Relaxed structures: Fd-3m PrPt2(111) on P4/mmm TaRu(110)

4 cells of PrPt2(111) on 7 of TaRu(110), with [1-21] along [2-21]; the film is strained by +0.7% and −3.4% in the plane and +1.5% along its normal. The learned potential PET-MAD placed the film on the substrate, for up to three pairs of terminations. DFT then relaxed up to 6 Å on each side of the interface, with the rest of the substrate held and the rest of the film rigid, and the same atoms of each slab alone.

The interface (24 Pr, 48 Pt, 42 Ru and 42 Ta atoms), relaxed in r2SCAN+rVV10:
156
Lattice="3.3781 8.6036 0 -10.1344 4.3018 0 0 0 40.32" pbc="T T F"
Ta -3.371 2.152 7.18
Ta 0.007 2.152 7.18
Ta -6.749 6.454 7.18
Ta -3.371 6.454 7.18
Ta 0.007 6.454 7.18
Ta -6.749 10.756 7.18
Ta -3.371 10.756 7.18
Ru -8.435 4.301 7.377
Ru -5.057 4.301 7.377
Ru -1.678 4.301 7.377
Ru -8.435 8.603 7.377
Ru -5.057 8.603 7.377
Ru -1.678 8.603 7.377
Ru 1.7 8.603 7.377
Ta 0 0 9.343
Ta -6.756 4.301 9.343
Ta -3.378 4.301 9.343
Ta 0 4.301 9.343
Ta -6.756 8.603 9.343
Ta -3.378 8.603 9.343
Ta 0 8.603 9.343
Ru -1.696 2.15 9.461
Ru -8.452 6.451 9.461
Ru -5.074 6.452 9.461
Ru -1.696 6.452 9.461
Ru 1.682 6.452 9.461
Ru -5.074 10.753 9.461
Ru -1.696 10.753 9.461
Ta -3.378 2.15 11.567
Ta 0 2.15 11.567
Ru -8.446 4.303 11.574
Ru -5.068 4.303 11.574
Ru -1.689 4.303 11.574
Ru 1.689 4.303 11.574
Ta -6.756 6.452 11.567
Ta -3.378 6.452 11.567
Ta 0 6.452 11.567
Ru -5.068 8.604 11.574
Ru -1.689 8.604 11.574
Ru 1.689 8.604 11.574
Ta -6.756 10.754 11.567
Ta -3.378 10.754 11.567
Ru -4.936 2.156 13.718
Ru -1.907 2.16 13.732
Ta -6.741 4.17 13.71
Ta -3.405 4.422 13.714
Ru -8.233 6.444 13.707
Ru -1.529 6.409 13.708
Ru -5.194 6.463 13.71
Ru 1.675 6.453 13.725
Ta -3.403 8.628 13.746
Ta 0 8.558 13.729
Ta -6.765 8.653 13.728
Ru -5.28 10.806 13.735
Ta 0.012 4.106 13.845
Ta -0.016 0.201 13.864
Ru -8.184 4.34 15.841
Ta -3.396 6.628 15.811
Ru -1.52 8.546 15.838
Ta -3.395 10.625 15.839
Ta -3.436 2.153 15.925
Ta -0.012 2.172 15.902
Ru -5.066 4.304 15.901
Ru -1.939 4.311 15.856
Ta -6.668 6.447 15.911
Ru -8.26 8.603 15.863
Ru 1.456 8.575 15.92
Ru -5.279 8.68 15.934
Ta -0.051 6.25 15.955
Ta -6.819 10.957 15.966
Ta 0.093 0.327 17.92
Ru -1.755 10.636 17.932
Ru -1.936 2.172 18.016
Ta 0.04 3.964 18.04
Ru -1.778 6.399 17.952
Ru 1.478 6.364 17.972
Ru -8.11 6.481 17.975
Ru -5.046 6.476 17.986
Ta -3.533 8.598 18.015
Ru -5.168 10.958 17.957
Ta -6.744 4.175 18.149
Ta -3.394 4.369 18.063
Ta -0.097 8.572 18.163
Ta -6.869 8.756 18.163
Pt 0.13 1.908 20.047
Pt -4.907 4.038 20.11
Pt -5.217 9.118 20.103
Pt -0.382 7.072 20.218
Pr 2.735 7.27 20.559
Pr -6.814 6.452 20.684
Pr -2.231 9.684 20.725
Pr -1.71 4.34 20.761
Pt -1.231 1.615 22.371
Pt -3.761 2.686 22.434
Pt 0.903 3.211 22.408
Pt -8.863 4.808 22.358
Pt -4.154 5.378 22.394
Pt -4.508 8.023 22.447
Pt 0.113 8.569 22.446
Pt -7.05 9.061 22.399
Pt -4.956 10.717 22.378
Pt -6.303 3.797 22.455
Pt 0.577 5.899 22.454
Pt -1.999 6.949 22.452
Pr 2.626 7.511 24.005
Pr -1.595 4.275 24.075
Pr -6.667 6.419 24.052
Pr -2.464 9.65 24.06
Pt -7.852 3.572 24.65
Pt -2.731 1.431 24.658
Pt 1.519 4.623 24.661
Pt -3.573 6.769 24.674
Pr 0.352 1.782 25.18
Pr -4.716 3.938 25.196
Pr -0.472 7.165 25.215
Pr -5.551 9.31 25.195
Pt -2.173 2.863 26.902
Pt -0.063 4.477 26.906
Pt -7.24 5.014 26.902
Pt -2.6 5.551 26.903
Pt 2.049 6.09 26.902
Pt -5.13 6.628 26.906
Pt -7.667 7.702 26.903
Pt -3.018 8.241 26.902
Pt 1.622 8.777 26.903
Pt -0.908 9.854 26.906
Pt -3.445 10.928 26.903
Pt -5.975 12.005 26.906
Pr 0.353 1.796 28.601
Pr -4.714 3.946 28.601
Pr -0.492 7.173 28.601
Pr -5.559 9.324 28.601
Pt -1.622 4.321 29.181
Pt -6.689 6.472 29.181
Pt 2.6 7.547 29.181
Pt -2.467 9.698 29.181
Pr -2.758 1.475 29.726
Pr -7.825 3.626 29.726
Pr 1.464 4.701 29.726
Pr -3.603 6.852 29.726
Pt -0.228 0.417 31.498
Pt -5.296 2.568 31.498
Pt -0.625 3.093 31.487
Pt -3.183 4.154 31.495
Pt -5.693 5.244 31.487
Pt -1.073 5.795 31.498
Pt -8.25 6.305 31.495
Pt 1.04 7.38 31.495
Pt -6.14 7.946 31.498
Pt -1.47 8.47 31.487
Pt -4.028 9.531 31.495
Pt -6.537 10.621 31.487
Pr -2.749 1.468 33.03
Pr -7.816 3.619 33.03
Pr 1.474 4.695 33.03
Pr -3.593 6.846 33.03

The strained slab of Fd-3m PrPt2(111) alone (24 Pr and 48 Pt atoms), relaxed in r2SCAN+rVV10:
72
Lattice="3.3781 8.6036 0 -10.1344 4.3018 0 0 0 25.92" pbc="T T F"
Pt 0.335 1.763 6.593
Pt -4.701 3.864 6.595
Pt -0.484 7.123 6.593
Pt -5.586 9.286 6.594
Pr -1.625 4.269 6.965
Pr -6.715 6.456 6.971
Pr 2.591 7.491 6.966
Pr -2.441 9.623 6.961
Pt -1.197 1.642 8.828
Pt -3.78 2.634 8.825
Pt 0.959 3.174 8.827
Pt -6.266 3.799 8.816
Pt -8.846 4.786 8.81
Pt -4.107 5.324 8.817
Pt 0.443 5.861 8.82
Pt -2.044 7.023 8.818
Pt -4.621 8.014 8.808
Pt 0.119 8.549 8.826
Pt -7.109 9.171 8.831
Pt -4.95 10.701 8.822
Pr -1.622 4.276 10.416
Pr -6.683 6.421 10.417
Pr 2.605 7.499 10.416
Pr -2.469 9.651 10.415
Pt -2.754 1.416 11.033
Pt -7.819 3.57 11.028
Pt 1.469 4.642 11.033
Pt -3.598 6.795 11.027
Pr 0.344 1.782 11.607
Pr -4.725 3.931 11.605
Pr -0.502 7.16 11.607
Pr -5.568 9.31 11.606
Pt -2.186 2.866 13.277
Pt -0.076 4.479 13.281
Pt -7.254 5.016 13.277
Pt -2.613 5.553 13.278
Pt 2.036 6.092 13.277
Pt -5.143 6.63 13.281
Pt -7.681 7.704 13.278
Pt -3.031 8.243 13.277
Pt 1.609 8.78 13.278
Pt -0.921 9.857 13.281
Pt -3.458 10.931 13.278
Pt -5.988 12.007 13.281
Pr 0.34 1.798 14.976
Pr -4.728 3.949 14.976
Pr -0.505 7.175 14.976
Pr -5.572 9.326 14.976
Pt -1.635 4.323 15.556
Pt -6.703 6.474 15.556
Pt 2.587 7.549 15.556
Pt -2.48 9.7 15.556
Pr -2.771 1.477 16.101
Pr -7.839 3.628 16.101
Pr 1.451 4.704 16.101
Pr -3.616 6.855 16.101
Pt -0.242 0.42 17.873
Pt -5.309 2.571 17.873
Pt -0.639 3.096 17.862
Pt -3.196 4.157 17.87
Pt -5.706 5.247 17.862
Pt -1.086 5.797 17.873
Pt -8.263 6.307 17.87
Pt 1.026 7.383 17.87
Pt -6.153 7.948 17.873
Pt -1.483 8.473 17.862
Pt -4.041 9.534 17.87
Pt -6.55 10.624 17.862
Pr -2.762 1.471 19.405
Pr -7.829 3.622 19.405
Pr 1.461 4.697 19.405
Pr -3.606 6.848 19.405

The interface (24 Pr, 48 Pt, 42 Ru and 42 Ta atoms), relaxed in r2SCAN+rVV10:
156
Lattice="3.3781 8.6036 0 -10.1344 4.3018 0 0 0 38.4" pbc="T T F"
Ta -3.371 2.152 6.809
Ta 0.007 2.152 6.809
Ta -6.749 6.454 6.809
Ta -3.371 6.454 6.809
Ta 0.007 6.454 6.809
Ta -6.749 10.756 6.809
Ta -3.371 10.756 6.809
Ru -8.435 4.301 7.006
Ru -5.057 4.301 7.006
Ru -1.678 4.301 7.006
Ru -8.435 8.603 7.006
Ru -5.057 8.603 7.006
Ru -1.678 8.603 7.006
Ru 1.7 8.603 7.006
Ta 0 0 8.972
Ta -6.756 4.301 8.972
Ta -3.378 4.301 8.972
Ta 0 4.301 8.972
Ta -6.756 8.603 8.972
Ta -3.378 8.603 8.972
Ta 0 8.603 8.972
Ru -1.696 2.15 9.091
Ru -8.452 6.451 9.091
Ru -5.074 6.452 9.091
Ru -1.696 6.452 9.091
Ru 1.682 6.452 9.091
Ru -5.074 10.753 9.091
Ru -1.696 10.753 9.091
Ta -3.378 2.15 11.196
Ta 0 2.15 11.196
Ru -8.446 4.303 11.203
Ru -5.068 4.303 11.203
Ru -1.689 4.303 11.203
Ru 1.689 4.303 11.203
Ta -6.756 6.452 11.196
Ta -3.378 6.452 11.196
Ta 0 6.452 11.196
Ru -5.068 8.604 11.203
Ru -1.689 8.604 11.203
Ru 1.689 8.604 11.203
Ta -6.756 10.754 11.196
Ta -3.378 10.754 11.196
Ru -4.961 6.439 13.311
Ru 1.897 6.446 13.343
Ru -8.603 6.486 13.338
Ru -1.912 6.466 13.329
Ta -6.739 8.487 13.341
Ta -3.392 8.755 13.339
Ru -5.222 10.76 13.335
Ta -0.022 0.054 13.365
Ru -4.837 2.1 13.373
Ru -1.672 2.154 13.371
Ta -3.355 4.233 13.356
Ta -6.722 4.255 13.363
Ta -0.028 4.496 13.49
Ta 0.022 8.439 13.519
Ta -6.723 6.285 15.434
Ta -3.382 10.891 15.42
Ru -4.845 4.21 15.509
Ru -8.602 4.335 15.466
Ru -1.874 4.284 15.509
Ta -3.477 6.439 15.493
Ta 0.02 6.471 15.469
Ru -8.187 8.601 15.508
Ru -5.091 8.596 15.491
Ru -1.963 8.574 15.489
Ta -6.747 10.765 15.533
Ta 0.082 2.353 15.58
Ru 1.933 8.678 15.615
Ta -3.305 1.92 15.685
Ta -6.602 4.322 17.516
Ta -0.013 4.735 17.548
Ta -0.226 8.158 17.498
Ru -5.102 10.794 17.538
Ru -5.109 6.436 17.601
Ru -2.084 6.392 17.573
Ru -8.233 6.492 17.627
Ru 1.99 6.553 17.731
Ta -6.713 8.591 17.734
Ta -3.51 8.678 17.717
Ru -1.82 10.582 17.666
Ru -1.134 2.412 17.758
Ta -3.4 4.002 17.798
Ta -9.908 4.372 17.822
Pt -0.186 6.596 19.788
Pr 0.874 9.632 19.822
Pt -5.211 8.699 19.924
Pt -4.534 3.442 20.135
Pr 1.52 4.001 20.105
Pr -3.411 6.288 20.1
Pr -4.155 11.512 20.066
Pt -9.628 5.471 20.172
Pr -6.571 5.945 20.685
Pr -7.372 11.203 20.712
Pr -1.489 3.85 20.83
Pr -2.075 9.083 20.779
Pt -1.01 1.071 22.509
Pt -3.556 2.136 22.53
Pt -8.638 4.286 22.549
Pt 0.278 8.034 22.459
Pt -6.898 8.567 22.536
Pt -6.069 3.211 22.598
Pt -3.974 4.803 22.595
Pt 0.671 5.391 22.589
Pt -1.812 6.436 22.613
Pt -9.05 6.955 22.641
Pt -4.391 7.534 22.587
Pt -4.811 10.169 22.569
Pr -1.436 3.725 24.23
Pr -6.5 5.893 24.182
Pr -2.269 9.136 24.206
Pr -7.337 11.292 24.172
Pt -3.407 6.261 24.827
Pt -8.448 8.438 24.826
Pt 0.816 9.471 24.786
Pt -4.273 11.647 24.819
Pr -4.539 3.416 25.363
Pr -9.606 5.566 25.363
Pr -0.316 6.642 25.363
Pr -5.384 8.793 25.363
Pt -1.996 2.329 27.053
Pt 0.114 3.942 27.057
Pt -7.063 4.48 27.053
Pt -2.423 5.016 27.054
Pt -4.953 6.093 27.057
Pt -7.49 7.167 27.054
Pt -2.841 7.706 27.053
Pt 1.8 8.243 27.054
Pt -0.73 9.32 27.057
Pt -7.908 9.857 27.053
Pt -3.268 10.394 27.054
Pt -5.798 11.471 27.057
Pr -4.542 3.425 28.786
Pr -9.61 5.576 28.786
Pr -0.32 6.651 28.786
Pr -5.387 8.802 28.786
Pt -1.444 3.778 29.285
Pt -6.511 5.929 29.285
Pt -2.288 9.156 29.285
Pt -7.356 11.307 29.285
Pr 1.635 4.179 30.363
Pr -3.432 6.33 30.363
Pr 0.791 9.556 30.363
Pr -4.277 11.707 30.363
Pt -0.453 2.547 31.533
Pt -3.025 3.645 31.511
Pt -5.521 4.698 31.533
Pt -0.889 5.275 31.502
Pt -8.093 5.796 31.511
Pt 1.197 6.871 31.511
Pt -5.956 7.426 31.502
Pt -1.298 7.924 31.533
Pt 3.333 8.501 31.502
Pt -3.87 9.022 31.511
Pt -6.365 10.075 31.533
Pt -1.734 10.652 31.502

The strained slab of Fd-3m PrPt2(111) alone (24 Pr and 48 Pt atoms), relaxed in r2SCAN+rVV10:
72
Lattice="3.3781 8.6036 0 -10.1344 4.3018 0 0 0 25.6" pbc="T T F"
Pr -3.394 6.198 6.982
Pr -8.456 8.349 6.985
Pr 0.811 9.429 6.979
Pr -4.227 11.546 6.968
Pt -4.52 3.379 7.542
Pt -9.618 5.562 7.542
Pt -0.32 6.62 7.546
Pt -5.376 8.754 7.542
Pr -1.448 3.735 8.22
Pr -6.525 5.874 8.213
Pr -2.29 9.101 8.236
Pr -7.356 11.28 8.213
Pt -1.029 1.053 9.824
Pt -3.559 2.117 9.826
Pt -6.096 3.2 9.814
Pt -8.623 4.27 9.813
Pt -3.979 4.815 9.826
Pt 0.669 5.344 9.817
Pt -1.869 6.423 9.829
Pt -9.046 6.966 9.836
Pt -4.4 7.495 9.824
Pt 0.248 8.039 9.833
Pt -6.939 8.575 9.812
Pt -4.828 10.193 9.825
Pr -7.353 11.273 11.55
Pr -1.44 3.746 11.556
Pr -6.512 5.897 11.55
Pr -2.289 9.124 11.558
Pt -3.423 6.256 12.105
Pt -8.485 8.413 12.103
Pt 0.802 9.487 12.106
Pt -4.266 11.638 12.101
Pr -4.553 3.414 12.66
Pr -9.62 5.565 12.66
Pr -0.33 6.641 12.66
Pr -5.397 8.792 12.66
Pt -2.01 2.328 14.349
Pt -7.077 4.479 14.349
Pt -2.854 7.705 14.349
Pt -7.921 9.856 14.349
Pt 0.101 3.941 14.353
Pt -2.437 5.016 14.35
Pt -4.967 6.092 14.353
Pt -7.504 7.166 14.35
Pt 1.786 8.242 14.35
Pt -0.744 9.319 14.353
Pt -3.281 10.393 14.35
Pt -5.811 11.47 14.353
Pr -4.556 3.424 16.083
Pr -9.623 5.575 16.083
Pr -0.333 6.65 16.083
Pr -5.401 8.801 16.083
Pt -1.458 3.777 16.582
Pt -6.525 5.928 16.582
Pt -2.302 9.155 16.582
Pt -7.369 11.306 16.582
Pr 1.621 4.178 17.66
Pr -3.446 6.329 17.66
Pr 0.777 9.555 17.66
Pr -4.29 11.706 17.66
Pt -0.467 2.546 18.83
Pt -3.039 3.644 18.807
Pt -5.534 4.697 18.83
Pt -0.903 5.274 18.798
Pt -8.106 5.795 18.807
Pt 1.184 6.87 18.807
Pt -5.97 7.425 18.798
Pt -1.311 7.923 18.83
Pt 3.32 8.5 18.798
Pt -3.883 9.021 18.807
Pt -6.379 10.074 18.83
Pt -1.747 10.651 18.798
